Relaxed crystal structures

CsPt2Ga2 (I4/mmm), relaxed in r2SCAN:
{"group": "I4/mmm", "cell": {"a": 4.387, "c": 13.862}, "sites": [["Cs", "2a", 0, 0, 0], ["Ga", "4d", 0, 0.5, 0.25], ["Pt", "4e", 0, 0, 0.334]]}

CsIr2Ga2 (I4/mmm), relaxed in r2SCAN:
{"group": "I4/mmm", "cell": {"a": 4.416, "c": 10.611}, "sites": [["Cs", "2a", 0, 0, 0], ["Ga", "4d", 0, 0.5, 0.25], ["Ir", "4e", 0, 0, 0.3784]]}

KCo2Ga4 (I4/mmm), relaxed in r2SCAN:
{"group": "I4/mmm", "cell": {"a": 3.786, "c": 18.609}, "sites": [["K", "2a", 0, 0, 0], ["Co", "4e", 0, 0, 0.2491], ["Ga", "8g", 0, 0.5, 0.1632]]}

GaZrTe (I4/mmm), relaxed in r2SCAN:
{"group": "I4/mmm", "cell": {"a": 3.909, "c": 17.058}, "sites": [["Ga", "4c", 0, 0.5, 0], ["Zr", "4e", 0, 0, 0.1226], ["Te", "4e", 0, 0, 0.3135]]}

GaTiTe (I4/mmm), relaxed in r2SCAN:
{"group": "I4/mmm", "cell": {"a": 3.774, "c": 16.348}, "sites": [["Ga", "4c", 0, 0.5, 0], ["Ti", "4e", 0, 0, 0.1213], ["Te", "4e", 0, 0, 0.3165]]}

GaNbTe (I4/mmm), relaxed in r2SCAN:
{"group": "I4/mmm", "cell": {"a": 3.627, "c": 20.311}, "sites": [["Ga", "4c", 0, 0.5, 0], ["Nb", "4e", 0, 0, 0.0999], ["Te", "4e", 0, 0, 0.3336]]}

KZr2Ga2Te2 (I4/mmm), relaxed in r2SCAN:
{"group": "I4/mmm", "cell": {"a": 3.776, "c": 24.438}, "sites": [["K", "2a", 0, 0, 0], ["Ga", "4d", 0, 0.5, 0.25], ["Zr", "4e", 0, 0, 0.1589], ["Te", "4e", 0, 0, 0.3965]]}

BaIr2Ga2 (I4/mmm), relaxed in r2SCAN:
{"group": "I4/mmm", "cell": {"a": 4.4, "c": 10.625}, "sites": [["Ba", "2a", 0, 0, 0], ["Ir", "4d", 0, 0.5, 0.25], ["Ga", "4e", 0, 0, 0.3578]]}

KIr2Ga2 (I4/mmm), relaxed in r2SCAN:
{"group": "I4/mmm", "cell": {"a": 4.187, "c": 10.894}, "sites": [["K", "2a", 0, 0, 0], ["Ir", "4d", 0, 0.5, 0.25], ["Ga", "4e", 0, 0, 0.3721]]}

BaCo2Ga2 (I4/mmm), relaxed in r2SCAN:
{"group": "I4/mmm", "cell": {"a": 4.302, "c": 11.22}, "sites": [["Ba", "2a", 0, 0, 0], ["Co", "4d", 0, 0.5, 0.25], ["Ga", "4e", 0, 0, 0.3356]]}

BaNi2Ga2 (I4/mmm), relaxed in r2SCAN:
{"group": "I4/mmm", "cell": {"a": 4.218, "c": 11.418}, "sites": [["Ba", "2a", 0, 0, 0], ["Ni", "4d", 0, 0.5, 0.25], ["Ga", "4e", 0, 0, 0.3409]]}
